Relaxed crystal structures

PbCu2O4 (I41/a), relaxed in r2SCAN+U:
{"group": "I4_1/a", "origin": 2, "cell": {"a": 5.565, "c": 9.853}, "sites": [["Pb", "4b", 0, 0.25, 0.625], ["Cu", "8c", 0, 0, 0], ["O", "16f", 0.1593, 0.946, 0.1743]]}

SrCu2O4 (I41/a), relaxed in r2SCAN+U:
{"group": "I4_1/a", "origin": 2, "cell": {"a": 5.952, "c": 9.483}, "sites": [["Sr", "4b", 0, 0.25, 0.625], ["Cu", "8c", 0, 0, 0], ["O", "16f", 0.142, 0.9886, 0.1722]]}

Cu2PoO4 (I41/a), relaxed in r2SCAN:
{"group": "I4_1/a", "origin": 2, "cell": {"a": 5.675, "c": 9.786}, "sites": [["Po", "4b", 0, 0.25, 0.625], ["Cu", "8c", 0, 0, 0], ["O", "16f", 0.1501, 0.9509, 0.1783]]}

Cu2PoO4 (I41/a), relaxed in r2SCAN+U:
{"group": "I4_1/a", "origin": 2, "cell": {"a": 5.673, "c": 9.804}, "sites": [["Po", "4b", 0, 0.25, 0.625], ["Cu", "8c", 0, 0, 0], ["O", "16f", 0.1498, 0.9497, 0.1787]]}
